Relaxed structures from a DFT study of N at the Σ3 (111)[1-10] symmetric tilt grain boundary (coherent twin) in fcc Cu

They can include metastable forms and reference structures, such as a clean host or a free molecule. Learned potentials proposed many of the starting structures, and made any amorphous part.

A bicrystal and its third vector (Cu144N), relaxed in r2SCAN:
145
Lattice="7.5851 -4.3793 0.0007 7.5851 4.3793 0.0004 0.0018 -0.001 24.8361" pbc="T T T"
Cu 5.05 -2.184 0.001
Cu 3.785 0.005 0
Cu 6.312 0.003 0.001
Cu 8.843 0.002 0
Cu 11.374 0.003 0.001
Cu 13.901 0.004 0
Cu 5.052 2.196 0.001
Cu 7.58 2.191 0.001
Cu 10.106 2.191 0.001
Cu 6.313 -2.913 2.064
Cu 8.841 -2.915 2.061
Cu 2.518 -0.727 2.064
Cu 5.045 -0.723 2.07
Cu 7.575 -0.727 2.064
Cu 10.107 -0.727 2.064
Cu 12.637 -0.723 2.071
Cu 3.785 1.467 2.064
Cu 6.313 1.464 2.07
Cu 8.841 1.46 2.07
Cu 11.369 1.464 2.07
Cu 7.579 3.653 2.064
Cu 7.575 -3.643 4.119
Cu 3.778 -1.454 4.129
Cu 6.307 -1.452 4.129
Cu 8.839 -1.455 4.119
Cu 11.37 -1.452 4.129
Cu 2.517 0.736 4.119
Cu 5.044 0.739 4.129
Cu 7.573 0.732 4.129
Cu 10.105 0.732 4.129
Cu 12.633 0.739 4.129
Cu 6.314 2.925 4.129
Cu 8.839 2.921 4.129
Cu 5.038 -2.177 6.193
Cu 7.568 -2.18 6.179
Cu 10.104 -2.18 6.179
Cu 1.251 0.002 6.179
Cu 3.777 0.009 6.187
Cu 6.3 0.01 6.193
Cu 8.836 0.004 6.187
Cu 11.372 0.01 6.193
Cu 13.895 0.009 6.188
Cu 5.05 2.202 6.193
Cu 7.573 2.189 6.193
Cu 10.099 2.189 6.193
Cu 6.294 -2.906 8.246
Cu 8.835 -2.912 8.219
Cu 2.516 -0.735 8.246
Cu 7.56 -0.714 8.246
Cu 10.109 -0.714 8.246
Cu 3.79 1.473 8.246
Cu 7.569 3.645 8.246
Cu 5.037 -0.719 8.261
Cu 12.632 -0.719 8.262
Cu 6.306 1.468 8.258
Cu 8.835 1.462 8.261
Cu 11.363 1.468 8.258
Cu 7.498 -3.683 10.27
Cu 3.783 -1.463 10.335
Cu 6.281 -1.437 10.332
Cu 8.834 -1.368 10.27
Cu 11.388 -1.437 10.332
Cu 2.586 0.696 10.27
Cu 5.055 0.739 10.335
Cu 7.563 0.748 10.335
Cu 10.106 0.748 10.335
Cu 12.614 0.739 10.335
Cu 6.301 2.916 10.335
Cu 8.834 2.899 10.332
N 8.835 -2.912 11.411
Cu 5.023 -2.178 12.431
Cu 3.8 -0.005 12.439
Cu 6.293 0.022 12.43
Cu 8.836 0.031 12.438
Cu 11.378 0.022 12.43
Cu 13.871 -0.005 12.438
Cu 5.063 2.202 12.431
Cu 7.566 2.177 12.43
Cu 10.105 2.177 12.43
Cu 7.485 -2.133 12.518
Cu 10.186 -2.133 12.518
Cu 1.251 -0.092 12.518
Cu 7.569 -3.647 14.55
Cu 3.767 -1.452 14.512
Cu 6.289 -1.443 14.528
Cu 8.838 -1.449 14.55
Cu 11.387 -1.443 14.528
Cu 2.522 0.732 14.55
Cu 5.036 0.746 14.512
Cu 7.569 0.721 14.512
Cu 10.107 0.721 14.512
Cu 12.64 0.746 14.512
Cu 6.324 2.927 14.512
Cu 8.838 2.901 14.527
Cu 6.311 -2.911 16.593
Cu 8.841 -2.916 16.606
Cu 2.516 -0.73 16.593
Cu 5.041 -0.722 16.577
Cu 7.572 -0.728 16.594
Cu 10.11 -0.728 16.593
Cu 12.64 -0.722 16.578
Cu 3.785 1.468 16.594
Cu 6.312 1.463 16.571
Cu 8.841 1.456 16.577
Cu 11.369 1.463 16.571
Cu 7.58 3.649 16.593
Cu 5.048 -2.187 18.644
Cu 3.786 0.002 18.648
Cu 6.313 0.004 18.644
Cu 8.843 0.002 18.648
Cu 11.374 0.004 18.644
Cu 13.9 0.002 18.648
Cu 5.053 2.193 18.644
Cu 7.579 2.189 18.643
Cu 10.108 2.189 18.644
Cu 7.578 -2.187 18.659
Cu 10.109 -2.187 18.659
Cu 1.258 0.001 18.659
Cu 7.579 -3.649 20.712
Cu 3.788 -1.459 20.708
Cu 6.314 -1.457 20.71
Cu 8.845 -1.456 20.713
Cu 11.376 -1.457 20.71
Cu 2.526 0.73 20.712
Cu 5.053 0.732 20.709
Cu 7.58 0.731 20.709
Cu 10.11 0.731 20.709
Cu 12.638 0.732 20.709
Cu 6.317 2.92 20.708
Cu 8.845 2.918 20.71
Cu 6.318 -2.917 22.77
Cu 8.847 -2.918 22.768
Cu 2.525 -0.73 22.77
Cu 5.052 -0.728 22.771
Cu 7.581 -0.729 22.771
Cu 10.112 -0.729 22.771
Cu 12.641 -0.728 22.772
Cu 3.79 1.462 22.771
Cu 6.318 1.461 22.771
Cu 8.847 1.459 22.771
Cu 11.375 1.461 22.771
Cu 7.583 3.649 22.771
Cu 7.581 -2.188 24.833
Cu 10.108 -2.188 24.833
Cu 1.26 0.003 24.833

A bicrystal and its third vector (Cu72N), relaxed in r2SCAN:
73
Lattice="5.0567 4.3793 0.0026 -2.5284 4.3793 0.0012 0.0045 0.0097 24.9421" pbc="T T T"
Cu 1.257 1.466 2.063
Cu -0.008 3.656 2.067
Cu 2.519 3.655 2.061
Cu 1.256 5.846 2.062
Cu 3.783 5.846 2.059
Cu 2.519 8.035 2.059
Cu -0.004 0.738 4.116
Cu -1.27 2.925 4.12
Cu 1.262 2.926 4.125
Cu -0.003 5.116 4.13
Cu 2.524 5.115 4.119
Cu 1.259 7.306 4.127
Cu -0.001 2.197 6.18
Cu 2.531 2.198 6.195
Cu -1.267 4.381 6.188
Cu 1.268 4.385 6.187
Cu 3.792 4.388 6.186
Cu 2.526 6.57 6.186
Cu 1.265 1.465 8.228
Cu 0.002 3.654 8.244
Cu 2.542 3.662 8.262
Cu 1.272 5.844 8.258
Cu 3.79 5.85 8.251
Cu 2.526 8.024 8.254
Cu -0.067 0.696 10.293
Cu -1.286 2.909 10.348
Cu 1.271 2.991 10.293
Cu 0.057 5.087 10.294
Cu 2.532 5.121 10.364
Cu 1.28 7.304 10.363
N 1.264 1.464 11.456
Cu 1.288 4.403 12.511
Cu 3.782 4.391 12.499
Cu 2.527 6.57 12.492
Cu -0.066 2.227 12.589
Cu -1.274 4.309 12.591
Cu 0.08 6.625 12.578
Cu 0.004 0.741 14.639
Cu -1.259 2.926 14.623
Cu 1.275 2.941 14.628
Cu 0.018 5.119 14.626
Cu 2.538 5.12 14.59
Cu 1.282 7.322 14.604
Cu 1.275 1.476 16.685
Cu 0.008 3.665 16.689
Cu 2.537 3.666 16.678
Cu 1.278 5.857 16.671
Cu 3.794 5.853 16.68
Cu 2.536 8.041 16.683
Cu 0.005 2.208 18.744
Cu 2.537 2.209 18.743
Cu -1.26 4.399 18.748
Cu 1.272 4.401 18.741
Cu 3.799 4.399 18.743
Cu 2.534 6.589 18.748
Cu 0.002 0.751 20.807
Cu -1.261 2.941 20.807
Cu 1.267 2.941 20.801
Cu 0.002 5.13 20.808
Cu 2.533 5.131 20.806
Cu 1.268 7.321 20.811
Cu 1.265 1.487 22.868
Cu 0.002 3.674 22.87
Cu 2.528 3.674 22.867
Cu 1.265 5.863 22.868
Cu 3.792 5.865 22.872
Cu 2.53 8.054 22.871
Cu -0.004 2.207 24.939
Cu 2.523 2.206 24.936
Cu -1.269 4.396 24.937
Cu 1.26 4.395 24.939
Cu 3.786 4.396 24.933
Cu 2.521 6.586 24.935

A bicrystal and its third vector (Cu36N), relaxed in r2SCAN:
{"group": "P31m", "cell": {"a": 4.379, "c": 25.168}, "sites": [["Cu", "1a", 0, 0, 0.0816], ["Cu", "1a", 0, 0, 0.3263], ["Cu", "1a", 0, 0, 0.6711], ["Cu", "1a", 0, 0, 0.9173], ["Cu", "2b", "1/3", "2/3", 0.0813], ["Cu", "2b", "1/3", "2/3", 0.3274], ["Cu", "2b", "1/3", "2/3", 0.6718], ["Cu", "2b", "1/3", "2/3", 0.9173], ["Cu", "3c", 0, 0.3332, 0.9993], ["Cu", "3c", 0, 0.3335, 0.7536], ["Cu", "3c", 0, 0.3336, 0.2452], ["Cu", "3c", 0, 0.3432, 0.5075], ["Cu", "3c", 0, 0.6604, 0.4096], ["Cu", "3c", 0, 0.6644, 0.5897], ["Cu", "3c", 0, 0.6659, 0.1632], ["Cu", "3c", 0, 0.6664, 0.8354], ["N", "1a", 0, 0, 0.4592]]}
